Relaxed structures: Pbam Bi2Al4O9(010) on Pnma Sb2S3(100)

2 cells of Bi2Al4O9(010) on 2 of Sb2S3(100), with [100] along [010]; the film is strained by −0.2% and −1.2% in the plane and +0.5% along its normal. The learned potential PET-MAD placed the film on the substrate, for up to three pairs of terminations. DFT then relaxed up to 6 Å on each side of the interface, with the rest of the substrate held and the rest of the film rigid, and the same atoms of each slab alone.

The interface (40 Al, 20 Bi, 90 O, 48 S and 32 Sb atoms), relaxed in r2SCAN+rVV10:
230
Lattice="7.6777 0 0 0 11.2201 0 0 0 60.48" pbc="T T F"
S 0.951 2.081 7.535
S 4.79 2.081 7.535
Sb 2.872 0.428 8.224
Sb 6.71 0.428 8.224
S 2.871 4.945 8.275
S 6.71 4.945 8.275
S 0.956 9.772 9.351
S 4.794 9.772 9.351
Sb 0.952 3.829 9.463
Sb 4.791 3.829 9.463
Sb 2.875 7.598 10.212
Sb 6.714 7.598 10.212
S 2.875 1.307 10.495
S 6.713 1.307 10.495
S 0.954 6.249 11.246
S 4.793 6.249 11.246
Sb 0.949 10.801 11.587
Sb 4.788 10.801 11.587
S 2.873 9.023 12.263
S 6.712 9.023 12.263
S 0.96 3.47 13.265
S 4.799 3.47 13.265
Sb 2.879 5.224 13.917
Sb 6.718 5.224 13.917
S 2.879 0.681 14.189
S 6.718 0.681 14.189
S 0.96 6.979 15.038
S 4.799 6.979 15.038
Sb 0.96 1.948 15.282
Sb 4.799 1.948 15.282
Sb 2.879 9.272 15.938
Sb 6.718 9.272 15.938
S 2.879 4.241 16.183
S 6.718 4.241 16.183
S 0.96 10.539 17.032
S 4.799 10.539 17.032
Sb 0.96 5.997 17.303
Sb 4.799 5.997 17.303
S 2.879 7.751 17.956
S 6.718 7.751 17.956
S 0.96 2.14 18.987
S 4.799 2.14 18.987
Sb 2.879 0.387 19.639
Sb 6.718 0.387 19.639
S 2.879 4.929 19.911
S 6.718 4.929 19.911
S 0.96 9.851 20.759
S 4.799 9.851 20.759
Sb 0.96 3.662 21.004
Sb 4.799 3.662 21.004
Sb 2.879 7.558 21.66
Sb 6.718 7.558 21.66
S 2.879 1.369 21.904
S 6.718 1.369 21.904
S 0.96 6.291 22.753
S 4.799 6.291 22.753
Sb 0.96 10.834 23.025
Sb 4.799 10.834 23.025
S 2.879 9.08 23.677
S 6.718 9.08 23.677
S 0.914 3.547 24.688
S 4.937 3.548 24.748
Sb 6.771 5.24 25.391
Sb 3.051 5.468 25.543
S 6.704 0.651 25.607
S 2.94 0.818 25.62
S 1.093 7.021 26.569
Sb 4.842 1.98 26.71
Sb 1.105 2.214 26.739
S 4.737 6.938 26.765
Sb 6.757 9.748 27.165
Sb 2.9 9.399 27.436
S 2.858 4.077 27.596
S 6.826 4.306 27.718
S 0.941 10.635 28.543
S 4.877 10.706 28.489
Sb 0.861 5.932 28.725
S 6.812 7.71 29.342
Sb 4.677 6.42 29.363
S 2.859 8.105 29.558
Bi 5.513 3.167 31.393
Bi 5.346 9.161 31.546
O 4.646 7.172 31.59
O 4.436 1.508 31.765
O 4.243 4.468 32.3
Al 4.786 6.004 32.915
O 4.106 10.034 32.958
Al 4.691 0.461 33.123
O 6.492 0.376 33.324
O 6.572 3.148 33.268
O 6.541 5.969 33.283
O 6.583 8.777 33.268
Al 7.418 1.764 34.188
Al 7.415 4.619 34.176
Al 7.428 7.368 34.153
Al 7.404 10.23 34.184
O 3.908 6.425 34.368
O 0.945 6.008 34.528
O 0.927 0.401 34.55
O 3.912 1.004 34.577
O 0.846 3.202 34.634
O 0.846 8.815 34.622
Al 2.463 0.515 35.423
Bi 4.67 3.143 35.383
Al 2.506 6.095 35.352
Bi 4.677 8.733 35.369
O 6.431 1.816 35.747
O 6.449 4.63 35.73
O 6.446 7.407 35.721
O 6.413 10.236 35.727
O 2.584 4.667 36.428
O 2.583 10.27 36.429
O 2.538 7.462 36.49
O 2.466 1.865 36.556
Al 6.206 0.406 36.829
Bi 0.931 3.316 36.79
Al 6.217 6.017 36.819
Bi 0.958 8.879 36.764
O 4.586 6.044 37.446
O 4.579 0.439 37.456
O 4.613 3.221 37.541
O 4.619 8.84 37.556
O 7.356 0.427 38.144
Al 3.516 1.786 38.144
Al 3.517 4.696 38.143
O 7.356 6.037 38.144
Al 3.516 7.396 38.144
Al 3.517 10.306 38.143
O 2.413 3.24 38.703
O 2.413 8.85 38.703
O 2.458 0.438 38.849
O 2.458 6.048 38.849
Al 0.819 0.434 39.461
Bi 6.082 3.248 39.489
Al 0.819 6.044 39.461
Bi 6.082 8.858 39.489
O 4.489 1.835 39.817
O 4.49 4.638 39.824
O 4.489 7.445 39.817
O 4.49 10.248 39.824
O 0.648 1.835 40.54
O 0.653 4.638 40.538
O 0.648 7.445 40.54
O 0.653 10.248 40.538
Al 4.658 0.436 40.899
Bi 2.243 3.242 40.869
Al 4.658 6.046 40.899
Bi 2.243 8.852 40.869
O 6.297 0.436 41.509
O 6.297 6.046 41.509
O 6.252 3.239 41.655
O 6.252 8.849 41.655
O 3.514 0.439 42.214
Al 7.353 1.786 42.214
Al 7.356 4.696 42.216
O 3.514 6.049 42.214
Al 7.353 7.396 42.214
Al 7.356 10.306 42.216
O 0.779 3.244 42.775
O 0.779 8.854 42.775
O 0.736 0.436 42.921
O 0.736 6.047 42.921
Al 2.375 0.437 43.532
Al 2.375 6.047 43.532
Bi 4.79 3.239 43.562
Bi 4.79 8.849 43.562
O 6.379 1.844 43.895
O 6.385 4.647 43.89
O 6.379 7.454 43.895
O 6.385 10.257 43.89
O 2.543 1.844 44.609
O 2.543 4.647 44.614
O 2.543 7.454 44.609
O 2.543 10.257 44.614
Bi 0.951 3.237 44.941
Bi 0.951 8.847 44.941
Al 6.214 0.437 44.972
Al 6.214 6.047 44.972
O 4.576 0.435 45.583
O 4.576 6.045 45.583
O 4.62 3.243 45.728
O 4.62 8.853 45.728
O 7.356 0.427 46.288
Al 3.516 1.786 46.289
Al 3.517 4.696 46.287
O 7.356 6.037 46.288
Al 3.516 7.396 46.289
Al 3.517 10.306 46.287
O 2.413 3.24 46.847
O 2.413 8.85 46.847
O 2.45 0.43 46.978
O 2.45 6.04 46.978
Al 0.824 0.465 47.609
Bi 6.097 3.184 47.633
Al 0.824 6.075 47.609
Bi 6.097 8.794 47.633
O 4.517 4.606 47.907
O 4.517 10.216 47.907
O 4.451 1.816 47.993
O 4.451 7.426 47.993
O 0.599 1.855 48.7
O 0.6 4.668 48.697
O 0.599 7.465 48.7
O 0.6 10.278 48.697
Al 4.547 0.366 49.029
Bi 2.38 3.362 49.038
Al 4.547 5.976 49.029
Bi 2.38 8.973 49.038
O 6.19 3.276 49.778
O 6.19 8.886 49.778
O 6.089 0.467 49.883
O 3.111 5.563 49.93
O 6.089 6.078 49.883
O 3.111 11.173 49.93
Al 7.295 1.855 50.245
Al 7.295 7.465 50.245
Al 7.282 4.716 50.253
Al 7.282 10.326 50.253
O 0.51 0.492 51.118
O 0.51 6.102 51.118
O 0.392 3.314 51.201
O 0.392 8.924 51.201
Al 2.294 0.426 51.403
Al 2.294 6.036 51.403
O 2.857 2.044 51.745
O 2.857 7.654 51.745
O 2.52 4.918 52.712
O 2.52 10.528 52.712
Bi 1.626 3.139 52.946
Bi 1.626 8.749 52.946

The strained slab of Pbam Bi2Al4O9(010) alone (40 Al, 20 Bi and 90 O atoms), relaxed in r2SCAN+rVV10:
150
Lattice="7.6777 0 0 0 11.2201 0 0 0 34.56" pbc="T T F"
Bi 5.438 3.146 6.543
Bi 5.438 8.755 6.543
O 4.503 4.904 6.784
O 4.503 10.514 6.784
O 4.19 2.042 7.707
O 4.19 7.653 7.707
Al 4.745 0.426 8.079
Al 4.744 6.036 8.079
O 6.62 3.315 8.317
O 6.62 8.925 8.317
O 6.531 0.492 8.367
O 6.53 6.101 8.367
Al 7.418 1.853 9.248
Al 7.437 4.717 9.239
Al 7.418 7.463 9.248
Al 7.437 10.327 9.239
O 0.951 0.468 9.609
O 3.93 5.579 9.559
O 0.951 6.078 9.609
O 3.93 11.19 9.559
O 0.855 3.273 9.706
O 0.855 8.883 9.706
Bi 4.673 3.361 10.447
Bi 4.673 8.972 10.447
Al 2.495 0.372 10.465
Al 2.496 5.983 10.465
O 6.438 1.854 10.795
O 6.443 4.671 10.798
O 6.438 7.465 10.795
O 6.443 10.281 10.798
O 2.586 1.82 11.503
O 2.586 7.431 11.503
O 2.512 4.617 11.591
O 2.512 10.228 11.591
Al 6.216 0.465 11.889
Bi 0.947 3.187 11.853
Al 6.216 6.075 11.889
Bi 0.947 8.797 11.853
O 4.588 0.435 12.518
O 4.588 6.045 12.518
O 4.623 3.26 12.611
O 4.624 8.87 12.612
O 7.361 0.428 13.212
Al 3.522 1.788 13.213
Al 3.523 4.697 13.211
O 7.361 6.038 13.212
Al 3.522 7.398 13.213
Al 3.523 10.307 13.211
O 2.419 3.241 13.771
O 2.419 8.851 13.771
O 2.464 0.439 13.917
O 2.464 6.049 13.917
Al 0.825 0.435 14.529
Al 0.825 6.045 14.529
Bi 6.088 3.249 14.557
Bi 6.088 8.859 14.557
O 4.495 1.837 14.886
O 4.495 4.64 14.892
O 4.495 7.447 14.886
O 4.495 10.25 14.892
O 0.654 1.836 15.608
O 0.659 4.639 15.607
O 0.654 7.446 15.608
O 0.659 10.249 15.607
Bi 2.249 3.243 15.938
Bi 2.249 8.853 15.938
Al 4.663 0.437 15.967
Al 4.663 6.047 15.967
O 6.303 0.438 16.577
O 6.303 6.048 16.577
O 6.258 3.24 16.723
O 6.258 8.851 16.723
O 3.52 0.44 17.282
Al 7.359 1.788 17.282
Al 7.362 4.697 17.284
O 3.52 6.05 17.282
Al 7.359 7.398 17.282
Al 7.362 10.307 17.284
O 0.785 3.245 17.843
O 0.785 8.855 17.843
O 0.741 0.438 17.989
O 0.741 6.048 17.989
Al 2.38 0.438 18.601
Bi 4.796 3.24 18.63
Al 2.38 6.048 18.601
Bi 4.796 8.851 18.63
O 6.384 1.845 18.963
O 6.391 4.648 18.958
O 6.384 7.455 18.963
O 6.391 10.258 18.958
O 2.548 1.845 19.677
O 2.549 4.649 19.682
O 2.548 7.455 19.677
O 2.549 10.259 19.682
Al 6.22 0.438 20.04
Bi 0.957 3.238 20.01
Al 6.22 6.048 20.04
Bi 0.957 8.848 20.01
O 4.581 0.436 20.651
O 4.581 6.046 20.651
O 4.626 3.244 20.797
O 4.626 8.854 20.797
O 7.361 0.428 21.357
Al 3.522 1.788 21.357
Al 3.523 4.697 21.355
O 7.361 6.038 21.357
Al 3.522 7.398 21.357
Al 3.523 10.307 21.355
O 2.419 3.241 21.915
O 2.419 8.851 21.915
O 2.455 0.431 22.047
O 2.455 6.041 22.047
Al 0.829 0.467 22.677
Bi 6.103 3.186 22.702
Al 0.829 6.077 22.677
Bi 6.103 8.796 22.702
O 4.522 4.608 22.975
O 4.522 10.218 22.975
O 4.457 1.817 23.062
O 4.457 7.428 23.062
O 0.604 1.856 23.768
O 0.605 4.669 23.765
O 0.604 7.466 23.768
O 0.605 10.279 23.765
Al 4.552 0.367 24.098
Bi 2.386 3.364 24.106
Al 4.552 5.977 24.098
Bi 2.386 8.974 24.106
O 6.196 3.277 24.846
O 6.196 8.887 24.846
O 6.095 0.469 24.952
O 3.117 5.565 24.998
O 6.095 6.079 24.952
O 3.117 11.175 24.998
Al 7.301 1.856 25.313
Al 7.288 4.717 25.321
Al 7.301 7.466 25.313
Al 7.288 10.327 25.321
O 0.515 0.493 26.187
O 0.515 6.103 26.187
O 0.398 3.315 26.27
O 0.398 8.925 26.27
Al 2.3 0.427 26.471
Al 2.3 6.037 26.471
O 2.863 2.045 26.814
O 2.863 7.655 26.814
O 2.525 4.919 27.781
O 2.525 10.529 27.781
Bi 1.631 3.14 28.014
Bi 1.631 8.75 28.014
